Relaxed structures from a DFT study of SF4 adsorbed on fluorinated monoclinic HfO2(-111), with 18.3 F per nm²

They can include metastable forms and reference structures, such as a clean host or a free molecule. Learned potentials proposed many of the starting structures, and made any amorphous part.

A slab (F52Hf36O48S), relaxed in r2SCAN+rVV10 with the first 48 atoms held:
137
Lattice="11.8704 0 0 -4.9449 11.0328 0 0 0 32" pbc="T T F"
F 9.338 1.95 5.002
F 3.736 5.632 5
F -1.868 9.308 5
F 0.893 5.012 5.549
F 6.496 1.331 5.55
F 7.156 8.689 5.55
F 2.478 2.905 5.79
F 8.741 6.584 5.793
F 3.136 10.257 5.793
F -0.059 2.375 5.91
F 6.208 6.051 5.912
F 0.603 9.726 5.913
F 7.902 3.656 6.112
F 2.297 7.333 6.113
F -3.308 11.009 6.113
F 10.588 0.273 6.436
F 4.982 3.952 6.436
F -0.624 7.63 6.437
O 4.238 0.622 6.831
Hf 9.644 2.478 6.787
O -1.368 4.301 6.831
Hf 4.039 6.155 6.787
O 4.898 7.978 6.832
Hf -1.566 9.832 6.787
Hf 6.326 0.195 7.047
Hf 0.721 3.875 7.045
Hf 6.986 7.552 7.046
Hf 3.796 2.488 7.232
Hf -1.809 6.166 7.234
Hf 4.457 9.844 7.234
F 8.348 0.873 7.5
F 2.743 4.551 7.499
F -2.862 8.229 7.502
Hf 0.484 0.349 7.714
Hf 6.749 4.027 7.713
Hf 1.143 7.705 7.713
F 1.806 2.053 7.871
O 5.873 2.157 7.941
F 8.072 5.729 7.873
O 0.267 5.835 7.941
F 2.467 9.407 7.875
O 6.533 9.512 7.942
O -0.677 2.062 8.205
O 5.588 5.74 8.205
O -0.017 9.419 8.206
O 8.494 3.226 8.455
O 2.889 6.904 8.455
O -2.716 10.583 8.455
O 3.814 2.905 9.174
O -1.793 6.598 9.164
O 4.47 10.268 9.189
O 6.617 0.209 9.519
O 0.998 3.877 9.474
O 7.253 7.565 9.487
O 0.21 0.255 9.822
O 6.483 3.924 9.816
O 0.871 7.61 9.815
Hf 5.496 1.981 10.116
Hf -0.1 5.646 10.083
Hf 6.149 9.342 10.131
O -1.404 4.101 10.242
O 4.208 0.424 10.27
Hf -0.287 2.318 10.292
Hf 5.971 5.99 10.275
O 4.869 7.77 10.295
Hf 0.379 9.681 10.305
O 9.632 1.688 10.542
Hf 8.537 3.474 10.498
O 4.021 5.359 10.499
Hf 2.917 7.133 10.499
O -1.565 9.044 10.547
Hf -2.678 10.826 10.514
Hf 2.759 3.802 10.724
Hf -2.859 7.49 10.702
Hf 8.381 0.111 10.764
O 1.77 1.851 10.981
O 8.014 5.535 10.981
O 2.433 9.189 11
O 1.625 5.568 11.326
O -3.951 9.265 11.336
O 7.252 1.907 11.379
O -1.183 6.522 11.624
O 4.46 2.892 11.66
O 5.085 10.195 11.704
O -0.238 2.636 12.329
O 5.969 6.165 12.344
O 0.442 9.997 12.354
O 2.619 0.042 12.625
O 8.882 3.743 12.595
O 3.252 7.288 12.584
O -3.234 7.288 12.832
F 0.158 0.092 12.938
O 2.366 3.641 12.865
F 0.788 7.438 12.91
O 3.038 10.948 12.933
Hf 1.477 1.782 13.061
Hf 7.745 5.443 13.073
Hf 2.145 9.092 13.07
F 6.429 3.698 13.197
F -0.116 4.934 13.326
F 6.255 8.516 13.32
F 5.47 1.336 13.431
Hf 7.629 1.904 13.622
Hf -1.187 6.965 13.564
Hf 4.379 3.31 13.673
Hf 1.914 5.636 13.708
Hf -3.608 9.268 13.727
Hf 5.173 10.653 13.736
O 9.673 1.525 13.776
O -1.512 8.858 13.85
Hf -1.399 3.352 14.043
O 3.967 5.214 13.992
Hf 4.866 6.978 13.965
F 4.006 8.989 14.147
Hf -0.722 10.707 14.065
F 3.175 1.799 14.387
F -2.37 5.486 14.375
F 0.312 2.115 14.678
F 6.624 5.927 14.692
F 1.066 9.54 14.708
F 8.394 3.338 14.907
F 2.605 7.171 14.886
F 0.116 6.601 15.024
F 6.707 10.109 14.987
F -2.755 10.663 14.964
F 7.168 1.052 15.24
F 1.741 4.505 15.228
F 8.257 8.059 15.216
F 5.273 3.139 15.355
F 4.434 10.804 15.668
F -1.063 3.828 15.838
F 5.069 7.516 15.845
F 4.54 0.12 15.873
S 3.86 9.282 17.03
F 5.279 9.492 17.554
F 3.188 10.438 17.79
F 3.494 8.203 18.097

A slab (F52Hf36O48S), relaxed in r2SCAN+rVV10 with the first 48 atoms held:
137
Lattice="11.8704 0 0 -4.9449 11.0328 0 0 0 32" pbc="T T F"
F 9.338 1.95 5.002
F 3.736 5.632 5
F -1.868 9.308 5
F 0.893 5.012 5.549
F 6.496 1.331 5.55
F 7.156 8.689 5.55
F 2.478 2.905 5.79
F 8.741 6.584 5.793
F 3.136 10.257 5.793
F -0.059 2.375 5.91
F 6.208 6.051 5.912
F 0.603 9.726 5.913
F 7.902 3.656 6.112
F 2.297 7.333 6.113
F -3.308 11.009 6.113
F 10.588 0.273 6.436
F 4.982 3.952 6.436
F -0.624 7.63 6.437
O 4.238 0.622 6.831
Hf 9.644 2.478 6.787
O -1.368 4.301 6.831
Hf 4.039 6.155 6.787
O 4.898 7.978 6.832
Hf -1.566 9.832 6.787
Hf 6.326 0.195 7.047
Hf 0.721 3.875 7.045
Hf 6.986 7.552 7.046
Hf 3.796 2.488 7.232
Hf -1.809 6.166 7.234
Hf 4.457 9.844 7.234
F 8.348 0.873 7.5
F 2.743 4.551 7.499
F -2.862 8.229 7.502
Hf 0.484 0.349 7.714
Hf 6.749 4.027 7.713
Hf 1.143 7.705 7.713
F 1.806 2.053 7.871
O 5.873 2.157 7.941
F 8.072 5.729 7.873
O 0.267 5.835 7.941
F 2.467 9.407 7.875
O 6.533 9.512 7.942
O -0.677 2.062 8.205
O 5.588 5.74 8.205
O -0.017 9.419 8.206
O 8.494 3.226 8.455
O 2.889 6.904 8.455
O -2.716 10.583 8.455
O 3.812 2.92 9.162
O -1.796 6.589 9.189
O 4.474 10.261 9.175
O 6.603 0.199 9.474
O 0.988 3.888 9.486
O 7.278 7.563 9.52
O 0.217 0.246 9.817
O 6.477 3.932 9.815
O 0.87 7.61 9.821
Hf 5.504 1.968 10.082
Hf -0.116 5.665 10.13
Hf 6.156 9.336 10.118
O 4.201 0.423 10.243
Hf -0.294 2.313 10.274
O -1.396 4.093 10.296
Hf 5.984 6.003 10.305
O 4.868 7.78 10.27
Hf 0.373 9.673 10.293
O 9.626 1.681 10.498
Hf 8.521 3.455 10.499
O 4.04 5.366 10.546
Hf 2.927 7.148 10.514
O -1.579 9.043 10.542
Hf -2.673 10.829 10.498
Hf 8.364 0.125 10.725
Hf 2.746 3.812 10.701
Hf -2.83 7.465 10.765
O 1.748 1.858 10.98
O 8.039 5.511 11.001
O 2.43 9.207 10.981
O 7.23 1.89 11.326
O 1.654 5.588 11.334
O -3.959 9.262 11.38
O 4.421 2.844 11.623
O -1.179 6.518 11.703
O 5.12 10.248 11.661
O -0.297 2.484 12.343
O 0.423 9.991 12.329
O 6.048 6.319 12.354
O 2.616 0.065 12.595
O 8.856 3.607 12.584
O 3.28 7.398 12.624
O 2.37 3.611 12.831
F 6.391 3.76 12.908
O -3.228 7.27 12.934
F 0.819 7.447 12.939
O 3.026 10.997 12.866
Hf 1.48 1.766 13.072
Hf 7.75 5.412 13.072
Hf 2.137 9.138 13.061
F 0.164 0.02 13.2
F 5.488 1.258 13.325
F -0.008 4.838 13.319
F 6.13 8.692 13.432
Hf 4.416 3.288 13.564
Hf -3.581 9.258 13.622
Hf 7.518 1.96 13.707
Hf 1.997 5.591 13.727
Hf -1.092 6.976 13.737
Hf 5.039 10.667 13.675
O 4.093 5.182 13.849
O -1.537 8.88 13.777
O 9.569 1.538 13.998
Hf -1.398 3.3 13.963
Hf -0.739 10.707 14.043
F -2.256 5.31 14.141
Hf 4.883 7.031 14.065
F 3.234 1.808 14.374
F 3.835 9.156 14.387
F 0.359 2.252 14.691
F 6.671 5.864 14.709
F 0.973 9.47 14.679
F 8.199 3.504 14.881
F -2.815 10.693 14.908
F 5.716 2.925 15.024
F 0.441 6.43 14.987
F 2.849 6.988 14.963
F 7.343 0.832 15.228
F 1.994 4.381 15.215
F 7.827 8.408 15.241
F 5.932 10.495 15.357
F -1.836 7.122 15.666
F 4.542 0.151 15.839
F -1.205 3.835 15.844
F 5.199 7.476 15.873
S -2.44 5.597 17.017
F -1.031 5.805 17.57
F 8.743 6.753 17.763
F 9.042 4.515 18.073

A slab (F52Hf36O48S), relaxed in r2SCAN+rVV10 with the first 48 atoms held:
137
Lattice="11.8704 0 0 -4.9449 11.0328 0 0 0 32" pbc="T T F"
F 9.338 1.95 5.002
F 3.736 5.632 5
F -1.868 9.308 5
F 0.893 5.012 5.549
F 6.496 1.331 5.55
F 7.156 8.689 5.55
F 2.478 2.905 5.79
F 8.741 6.584 5.793
F 3.136 10.257 5.793
F -0.059 2.375 5.91
F 6.208 6.051 5.912
F 0.603 9.726 5.913
F 7.902 3.656 6.112
F 2.297 7.333 6.113
F -3.308 11.009 6.113
F 10.588 0.273 6.436
F 4.982 3.952 6.436
F -0.624 7.63 6.437
O 4.238 0.622 6.831
Hf 9.644 2.478 6.787
O -1.368 4.301 6.831
Hf 4.039 6.155 6.787
O 4.898 7.978 6.832
Hf -1.566 9.832 6.787
Hf 6.326 0.195 7.047
Hf 0.721 3.875 7.045
Hf 6.986 7.552 7.046
Hf 3.796 2.488 7.232
Hf -1.809 6.166 7.234
Hf 4.457 9.844 7.234
F 8.348 0.873 7.5
F 2.743 4.551 7.499
F -2.862 8.229 7.502
Hf 0.484 0.349 7.714
Hf 6.749 4.027 7.713
Hf 1.143 7.705 7.713
F 1.806 2.053 7.871
O 5.873 2.157 7.941
F 8.072 5.729 7.873
O 0.267 5.835 7.941
F 2.467 9.407 7.875
O 6.533 9.512 7.942
O -0.677 2.062 8.205
O 5.588 5.74 8.205
O -0.017 9.419 8.206
O 8.494 3.226 8.455
O 2.889 6.904 8.455
O -2.716 10.583 8.455
O 3.812 2.919 9.163
O -1.796 6.591 9.187
O 4.474 10.261 9.175
O 6.604 0.2 9.476
O 0.989 3.888 9.485
O 7.277 7.563 9.517
O 0.217 0.246 9.817
O 6.477 3.932 9.815
O 0.869 7.609 9.821
Hf 5.506 1.968 10.082
Hf -0.116 5.664 10.128
Hf 6.156 9.335 10.116
O 4.202 0.423 10.243
Hf -0.296 2.313 10.276
O -1.397 4.093 10.287
Hf 5.984 6.002 10.307
O 4.867 7.779 10.27
Hf 0.373 9.673 10.292
O 9.626 1.683 10.502
Hf 8.522 3.46 10.501
O 4.039 5.365 10.547
Hf 2.928 7.147 10.513
O -1.579 9.043 10.541
Hf -2.673 10.83 10.499
Hf 8.365 0.126 10.725
Hf 2.745 3.811 10.7
Hf -2.832 7.465 10.761
O 1.746 1.859 10.98
O 8.036 5.514 11.002
O 2.431 9.204 10.98
O 7.234 1.893 11.329
O 1.651 5.585 11.336
O -3.958 9.261 11.378
O 4.423 2.845 11.623
O -1.183 6.514 11.701
O 5.12 10.245 11.658
O -0.296 2.499 12.345
O 0.422 9.988 12.328
O 6.048 6.32 12.354
O 2.617 0.07 12.594
O 8.868 3.632 12.585
O 3.274 7.389 12.626
O 2.372 3.611 12.831
F 6.399 3.759 12.908
O -3.225 7.269 12.933
F 0.814 7.443 12.935
O 3.025 10.991 12.863
Hf 1.477 1.769 13.073
Hf 7.752 5.419 13.081
Hf 2.136 9.134 13.06
F 0.162 0.021 13.191
F 5.487 1.251 13.319
F -0.022 4.846 13.325
F 6.129 8.689 13.43
Hf 4.424 3.285 13.562
Hf -3.584 9.26 13.621
Hf 7.519 1.951 13.713
Hf 1.997 5.591 13.716
Hf -1.099 6.975 13.73
Hf 5.039 10.66 13.671
O -1.54 8.881 13.763
O 4.089 5.175 13.853
O 9.575 1.532 13.975
Hf -1.407 3.303 13.971
Hf -0.741 10.705 14.038
Hf 4.884 7.024 14.069
F -2.268 5.324 14.196
F 3.237 1.811 14.375
F 3.832 9.151 14.385
F 0.355 2.238 14.691
F 6.648 5.848 14.703
F 0.968 9.459 14.677
F 8.235 3.465 14.887
F -2.815 10.692 14.906
F 5.737 2.91 15.014
F 0.444 6.437 14.987
F 2.849 6.98 14.966
F 7.348 0.807 15.223
F 1.972 4.387 15.214
F 7.833 8.401 15.235
F 5.939 10.494 15.351
F -1.792 7.167 15.684
F 4.542 0.144 15.836
F -1.159 3.834 15.851
F 5.198 7.487 15.871
F 8.907 5.436 16.951
S -1.496 5.766 17.233
F -1.736 6.988 18.145
F -1.379 4.761 18.426

A slab (F52Hf36O48S), relaxed in r2SCAN+rVV10 with the first 48 atoms held:
137
Lattice="11.8704 0 0 -4.9449 11.0328 0 0 0 32" pbc="T T F"
F 9.338 1.95 5.002
F 3.736 5.632 5
F -1.868 9.308 5
F 0.893 5.012 5.549
F 6.496 1.331 5.55
F 7.156 8.689 5.55
F 2.478 2.905 5.79
F 8.741 6.584 5.793
F 3.136 10.257 5.793
F -0.059 2.375 5.91
F 6.208 6.051 5.912
F 0.603 9.726 5.913
F 7.902 3.656 6.112
F 2.297 7.333 6.113
F -3.308 11.009 6.113
F 10.588 0.273 6.436
F 4.982 3.952 6.436
F -0.624 7.63 6.437
O 4.238 0.622 6.831
Hf 9.644 2.478 6.787
O -1.368 4.301 6.831
Hf 4.039 6.155 6.787
O 4.898 7.978 6.832
Hf -1.566 9.832 6.787
Hf 6.326 0.195 7.047
Hf 0.721 3.875 7.045
Hf 6.986 7.552 7.046
Hf 3.796 2.488 7.232
Hf -1.809 6.166 7.234
Hf 4.457 9.844 7.234
F 8.348 0.873 7.5
F 2.743 4.551 7.499
F -2.862 8.229 7.502
Hf 0.484 0.349 7.714
Hf 6.749 4.027 7.713
Hf 1.143 7.705 7.713
F 1.806 2.053 7.871
O 5.873 2.157 7.941
F 8.072 5.729 7.873
O 0.267 5.835 7.941
F 2.467 9.407 7.875
O 6.533 9.512 7.942
O -0.677 2.062 8.205
O 5.588 5.74 8.205
O -0.017 9.419 8.206
O 8.494 3.226 8.455
O 2.889 6.904 8.455
O -2.716 10.583 8.455
O 3.811 2.913 9.17
O -1.794 6.59 9.173
O 4.472 10.269 9.171
O 6.601 0.201 9.477
O 0.998 3.883 9.481
O 7.26 7.555 9.48
O 0.21 0.25 9.816
O 6.476 3.929 9.816
O 0.872 7.605 9.816
Hf 5.505 1.97 10.086
Hf -0.104 5.651 10.09
Hf 6.164 9.326 10.09
O 4.211 0.419 10.268
Hf -0.292 2.311 10.296
O -1.394 4.097 10.268
Hf 5.973 5.988 10.301
O 4.869 7.775 10.272
Hf 0.367 9.666 10.296
O 9.633 1.685 10.535
Hf 8.529 3.471 10.514
O 4.024 5.361 10.535
Hf 2.927 7.149 10.513
O -1.579 9.037 10.533
Hf -2.681 10.822 10.513
Hf 8.345 0.133 10.714
Hf 2.739 3.805 10.715
Hf -2.869 7.485 10.719
O 1.761 1.848 10.983
O 8.027 5.528 10.99
O 2.421 9.208 10.986
O 7.245 1.904 11.327
O 1.64 5.58 11.341
O -3.968 9.255 11.33
O 4.432 2.86 11.637
O -1.173 6.542 11.64
O 5.09 10.217 11.639
O -0.263 2.553 12.349
O 6.006 6.237 12.354
O 0.393 9.909 12.35
O 2.646 0.039 12.604
O 8.915 3.725 12.609
O 3.298 7.399 12.617
F 0.169 0.048 12.938
O 2.364 3.612 12.853
F 6.436 3.728 12.94
O -3.239 7.299 12.86
F 0.831 7.411 12.937
O 3.028 10.98 12.852
Hf 1.487 1.753 13.079
Hf 7.753 5.437 13.089
Hf 2.15 9.121 13.08
F 5.504 1.21 13.306
F -0.106 4.897 13.316
F 6.15 8.57 13.318
Hf 4.449 3.276 13.571
Hf -1.159 6.959 13.58
Hf 5.105 10.633 13.577
Hf 1.932 5.59 13.721
Hf 7.527 1.898 13.764
Hf -3.691 9.252 13.773
O 4.006 5.146 13.911
O 9.619 1.472 13.964
Hf -1.407 3.301 14.036
O -1.599 8.828 13.971
Hf -0.751 10.654 14.034
Hf 4.858 6.971 14.062
F 3.253 1.808 14.355
F -2.355 5.503 14.38
F 3.896 9.187 14.378
F 0.347 2.128 14.69
F 6.595 5.792 14.696
F 0.997 9.477 14.689
F 8.328 3.379 14.914
F 2.751 7.023 14.93
F -2.882 10.734 14.916
F 5.798 2.841 15.006
F 0.177 6.556 15.011
F 6.446 10.218 15.011
F 1.745 4.45 15.234
F 7.375 0.744 15.252
F 8.026 8.1 15.259
F 4.54 0.188 15.803
F -1.083 3.83 15.818
F 5.224 7.578 15.805
F 4.553 4.87 16.81
S 3.642 3.466 17.052
F 2.74 2.147 17.445
F 2.698 4.321 17.937
F 4.706 3.018 18.088

A slab (F52Hf36O48S), relaxed in r2SCAN+rVV10 with the first 48 atoms held:
137
Lattice="11.8704 0 0 -4.9449 11.0328 0 0 0 32" pbc="T T F"
F 9.338 1.95 5.002
F 3.736 5.632 5
F -1.868 9.308 5
F 0.893 5.012 5.549
F 6.496 1.331 5.55
F 7.156 8.689 5.55
F 2.478 2.905 5.79
F 8.741 6.584 5.793
F 3.136 10.257 5.793
F -0.059 2.375 5.91
F 6.208 6.051 5.912
F 0.603 9.726 5.913
F 7.902 3.656 6.112
F 2.297 7.333 6.113
F -3.308 11.009 6.113
F 10.588 0.273 6.436
F 4.982 3.952 6.436
F -0.624 7.63 6.437
O 4.238 0.622 6.831
Hf 9.644 2.478 6.787
O -1.368 4.301 6.831
Hf 4.039 6.155 6.787
O 4.898 7.978 6.832
Hf -1.566 9.832 6.787
Hf 6.326 0.195 7.047
Hf 0.721 3.875 7.045
Hf 6.986 7.552 7.046
Hf 3.796 2.488 7.232
Hf -1.809 6.166 7.234
Hf 4.457 9.844 7.234
F 8.348 0.873 7.5
F 2.743 4.551 7.499
F -2.862 8.229 7.502
Hf 0.484 0.349 7.714
Hf 6.749 4.027 7.713
Hf 1.143 7.705 7.713
F 1.806 2.053 7.871
O 5.873 2.157 7.941
F 8.072 5.729 7.873
O 0.267 5.835 7.941
F 2.467 9.407 7.875
O 6.533 9.512 7.942
O -0.677 2.062 8.205
O 5.588 5.74 8.205
O -0.017 9.419 8.206
O 8.494 3.226 8.455
O 2.889 6.904 8.455
O -2.716 10.583 8.455
O 3.816 2.909 9.166
O -1.793 6.606 9.166
O 4.47 10.262 9.195
O 6.621 0.197 9.521
O 0.996 3.888 9.471
O 7.264 7.569 9.511
O 0.211 0.254 9.822
O 6.479 3.92 9.815
O 0.876 7.618 9.817
Hf 5.495 1.97 10.105
Hf -0.115 5.66 10.093
Hf 6.155 9.348 10.147
O -1.408 4.099 10.214
O 4.208 0.42 10.257
Hf -0.292 2.322 10.28
Hf 5.982 5.991 10.287
O 4.875 7.775 10.289
Hf 0.386 9.676 10.325
Hf 8.539 3.472 10.479
O 4.026 5.366 10.518
Hf 2.926 7.157 10.498
Hf -2.673 10.828 10.514
O 9.636 1.682 10.555
O -1.564 9.045 10.558
Hf 2.759 3.808 10.697
Hf -2.848 7.481 10.727
Hf 8.385 0.086 10.779
O 1.754 1.868 10.968
O 8.028 5.515 10.982
O 2.438 9.185 11.042
O 1.626 5.588 11.327
O 7.252 1.891 11.366
O -3.944 9.279 11.366
O 4.433 2.865 11.638
O -1.191 6.496 11.641
O 5.092 10.201 11.721
O -0.228 2.704 12.322
O 6.004 6.186 12.342
O 0.462 10.014 12.364
O 2.624 0.098 12.606
O 8.902 3.703 12.571
O 3.264 7.298 12.588
O 2.38 3.666 12.844
O -3.252 7.271 12.851
F 0.137 0.161 12.956
Hf 1.494 1.811 13.048
F 6.394 3.717 13.036
F 0.738 7.44 12.962
O 3.044 10.952 12.968
Hf 7.749 5.413 13.088
Hf 2.138 9.076 13.155
F 6.259 8.546 13.325
F 5.483 1.361 13.422
F -0.084 5.028 13.442
Hf 7.614 1.942 13.545
Hf 4.39 3.346 13.637
Hf 1.987 5.681 13.592
Hf -1.236 7.017 13.621
Hf -3.617 9.301 13.716
O 9.657 1.584 13.799
O -1.546 8.929 13.77
Hf 5.155 10.685 13.779
Hf -1.379 3.393 13.971
O 3.984 5.249 13.978
Hf 4.915 7.015 13.988
Hf -0.725 10.748 14.062
F 4.02 9.013 14.213
F 3.183 1.854 14.376
F -2.346 5.418 14.364
F 0.36 2.246 14.668
F 6.658 5.933 14.693
F 1.006 9.611 14.727
F 8.139 3.486 14.806
F 2.389 7.309 14.785
F -2.768 10.722 14.938
F 6.72 10.127 14.988
F 7.188 1.13 15.237
F 1.697 4.691 15.201
F -3.553 8.079 15.2
F 5.338 3.185 15.291
F -0.251 6.815 15.256
F 4.499 10.903 15.7
F 4.993 7.363 15.844
F 4.515 0.218 15.861
F -1.401 3.42 15.908
S 8.998 1.585 16.977
F 8.125 0.551 17.694
F 10.324 1.237 17.671
F 8.622 2.747 17.939

A slab (F52Hf36O48S), relaxed in r2SCAN+rVV10 with the first 48 atoms held:
137
Lattice="11.8704 0 0 -4.9449 11.0328 0 0 0 32" pbc="T T F"
F 9.338 1.95 5.002
F 3.736 5.632 5
F -1.868 9.308 5
F 0.893 5.012 5.549
F 6.496 1.331 5.55
F 7.156 8.689 5.55
F 2.478 2.905 5.79
F 8.741 6.584 5.793
F 3.136 10.257 5.793
F -0.059 2.375 5.91
F 6.208 6.051 5.912
F 0.603 9.726 5.913
F 7.902 3.656 6.112
F 2.297 7.333 6.113
F -3.308 11.009 6.113
F 10.588 0.273 6.436
F 4.982 3.952 6.436
F -0.624 7.63 6.437
O 4.238 0.622 6.831
Hf 9.644 2.478 6.787
O -1.368 4.301 6.831
Hf 4.039 6.155 6.787
O 4.898 7.978 6.832
Hf -1.566 9.832 6.787
Hf 6.326 0.195 7.047
Hf 0.721 3.875 7.045
Hf 6.986 7.552 7.046
Hf 3.796 2.488 7.232
Hf -1.809 6.166 7.234
Hf 4.457 9.844 7.234
F 8.348 0.873 7.5
F 2.743 4.551 7.499
F -2.862 8.229 7.502
Hf 0.484 0.349 7.714
Hf 6.749 4.027 7.713
Hf 1.143 7.705 7.713
F 1.806 2.053 7.871
O 5.873 2.157 7.941
F 8.072 5.729 7.873
O 0.267 5.835 7.941
F 2.467 9.407 7.875
O 6.533 9.512 7.942
O -0.677 2.062 8.205
O 5.588 5.74 8.205
O -0.017 9.419 8.206
O 8.494 3.226 8.455
O 2.889 6.904 8.455
O -2.716 10.583 8.455
O 3.813 2.904 9.174
O -1.791 6.598 9.164
O 4.471 10.268 9.189
O 6.617 0.211 9.519
O 0.999 3.879 9.478
O 7.255 7.565 9.488
O 0.208 0.253 9.822
O 6.483 3.922 9.816
O 0.872 7.609 9.816
Hf 5.491 1.982 10.115
Hf -0.099 5.649 10.086
Hf 6.151 9.34 10.133
O -1.404 4.101 10.244
O 4.206 0.424 10.271
Hf -0.286 2.318 10.293
Hf 5.971 5.991 10.279
O 4.869 7.771 10.285
Hf 0.379 9.681 10.305
O 9.632 1.687 10.542
Hf 8.54 3.476 10.491
O 4.02 5.36 10.498
Hf 2.92 7.136 10.502
O -1.565 9.044 10.546
Hf -2.68 10.824 10.513
Hf 2.762 3.802 10.728
Hf -2.857 7.49 10.703
Hf 8.384 0.104 10.761
O 1.771 1.848 10.978
O 8.023 5.532 10.973
O 2.43 9.193 10.996
O 1.629 5.57 11.334
O -3.953 9.264 11.337
O 7.252 1.907 11.38
O -1.184 6.519 11.626
O 4.465 2.894 11.66
O 5.078 10.184 11.71
O -0.234 2.645 12.325
O 5.974 6.169 12.34
O 0.443 9.997 12.355
O 2.616 0.04 12.624
O 8.855 3.719 12.601
O 3.259 7.317 12.584
O -3.238 7.291 12.831
F 0.154 0.091 12.928
O 2.366 3.632 12.863
F 0.783 7.435 12.917
O 3.032 10.948 12.939
Hf 1.474 1.78 13.058
Hf 7.736 5.451 13.062
Hf 2.152 9.084 13.07
F 6.425 3.697 13.224
F -0.121 4.935 13.331
F 6.237 8.526 13.336
F 5.479 1.341 13.431
Hf 7.656 1.918 13.564
Hf -1.194 6.963 13.571
O 9.686 1.517 13.731
Hf 4.376 3.311 13.681
Hf 1.916 5.633 13.701
Hf -3.607 9.269 13.732
Hf 5.175 10.638 13.748
O -1.509 8.861 13.837
Hf -1.395 3.347 14.049
O 3.961 5.216 13.971
Hf 4.863 6.989 14.012
Hf -0.72 10.709 14.05
F 3.973 9.017 14.223
F 3.174 1.79 14.382
F -2.375 5.467 14.363
F 0.306 2.103 14.676
F 6.638 5.915 14.688
F 1.059 9.53 14.707
F 8.425 3.293 14.92
F 2.582 7.165 14.874
F 0.086 6.606 15.04
F 6.724 10.124 14.986
F -2.732 10.653 14.973
F 7.15 1.09 15.231
F 1.728 4.498 15.215
F -3.598 8.052 15.212
F 5.233 3.144 15.381
F 4.485 10.886 15.697
F -1.056 3.815 15.846
F 5.065 7.457 15.844
F 4.585 0.133 15.859
S 2.863 10.442 16.937
F 8.202 0.734 17.589
F 3.85 9.534 17.689
F 1.677 10.187 17.921

A slab (F52Hf36O48S), relaxed in r2SCAN+rVV10 with the first 48 atoms held:
137
Lattice="11.8704 0 0 -4.9449 11.0328 0 0 0 32" pbc="T T F"
F 9.338 1.95 5.002
F 3.736 5.632 5
F -1.868 9.308 5
F 0.893 5.012 5.549
F 6.496 1.331 5.55
F 7.156 8.689 5.55
F 2.478 2.905 5.79
F 8.741 6.584 5.793
F 3.136 10.257 5.793
F -0.059 2.375 5.91
F 6.208 6.051 5.912
F 0.603 9.726 5.913
F 7.902 3.656 6.112
F 2.297 7.333 6.113
F -3.308 11.009 6.113
F 10.588 0.273 6.436
F 4.982 3.952 6.436
F -0.624 7.63 6.437
O 4.238 0.622 6.831
Hf 9.644 2.478 6.787
O -1.368 4.301 6.831
Hf 4.039 6.155 6.787
O 4.898 7.978 6.832
Hf -1.566 9.832 6.787
Hf 6.326 0.195 7.047
Hf 0.721 3.875 7.045
Hf 6.986 7.552 7.046
Hf 3.796 2.488 7.232
Hf -1.809 6.166 7.234
Hf 4.457 9.844 7.234
F 8.348 0.873 7.5
F 2.743 4.551 7.499
F -2.862 8.229 7.502
Hf 0.484 0.349 7.714
Hf 6.749 4.027 7.713
Hf 1.143 7.705 7.713
F 1.806 2.053 7.871
O 5.873 2.157 7.941
F 8.072 5.729 7.873
O 0.267 5.835 7.941
F 2.467 9.407 7.875
O 6.533 9.512 7.942
O -0.677 2.062 8.205
O 5.588 5.74 8.205
O -0.017 9.419 8.206
O 8.494 3.226 8.455
O 2.889 6.904 8.455
O -2.716 10.583 8.455
O 3.806 2.906 9.191
O -1.79 6.58 9.174
O 4.473 10.282 9.164
O 6.596 0.215 9.496
O 1.017 3.878 9.525
O 7.261 7.561 9.475
O 0.214 0.257 9.818
O 6.476 3.935 9.821
O 0.876 7.597 9.815
Hf 5.494 1.992 10.132
Hf -0.103 5.654 10.119
Hf 6.148 9.331 10.095
O 4.854 7.776 10.227
O 4.212 0.417 10.3
Hf -0.278 2.323 10.315
O -1.393 4.103 10.269
Hf 5.976 6.002 10.294
Hf 0.37 9.668 10.267
O 9.648 1.695 10.547
Hf 8.535 3.479 10.514
Hf 2.932 7.143 10.497
O -1.588 9.038 10.492
Hf -2.685 10.818 10.49
O 4.029 5.359 10.552
Hf 8.365 0.136 10.713
Hf -2.844 7.477 10.71
Hf 2.775 3.775 10.777
O 1.778 1.821 11.03
O 8.026 5.542 10.978
O 2.41 9.207 10.969
O 7.266 1.925 11.344
O -3.985 9.249 11.332
O 1.646 5.573 11.385
O 5.074 10.187 11.638
O 4.433 2.842 11.705
O -1.142 6.574 11.656
O 6.039 6.372 12.333
O 0.359 9.818 12.332
O -0.209 2.637 12.361
O 8.885 3.762 12.611
O 3.277 7.411 12.589
O -2.354 10.93 12.581
O 3.006 10.965 12.826
F 6.414 3.801 12.947
O -3.221 7.332 12.863
F 0.085 0.062 12.976
O 2.38 3.577 12.956
Hf 1.465 1.71 13.114
Hf 7.74 5.481 13.065
Hf 2.144 9.108 13.054
F 0.829 7.372 13.199
F 5.608 1.155 13.297
F -0.14 5.022 13.43
F 6.149 8.693 13.436
Hf 2.03 5.573 13.626
Hf -3.643 9.329 13.611
Hf 5.021 10.672 13.624
Hf 7.594 1.936 13.703
Hf 4.502 3.305 13.739
Hf -1.214 7 13.672
O 9.667 1.558 13.777
O 4.079 5.213 13.781
Hf -0.705 10.656 13.94
O -1.63 8.907 14.02
F 3.37 1.607 14.116
Hf -1.394 3.378 14.065
Hf 4.865 7.052 14.058
F -2.43 5.505 14.391
F 3.85 9.141 14.374
F 0.387 2.244 14.725
F 6.589 5.833 14.685
F 1.036 9.63 14.68
F -3.171 10.955 14.813
F 8.422 3.35 14.938
F 2.778 7.008 14.908
F 6.029 2.733 14.983
F 7.647 0.715 15.191
F 1.545 4.739 15.247
F 7.957 8.338 15.214
F 6.057 10.496 15.235
F -0.331 6.824 15.357
F 3.735 3.421 15.651
F 4.324 0.1 15.841
F -1.117 3.807 15.884
F 5.164 7.482 15.869
S 3.064 1.881 16.988
F 4.457 2.076 17.582
F 2.364 3.039 17.714
F 2.633 0.796 18.017
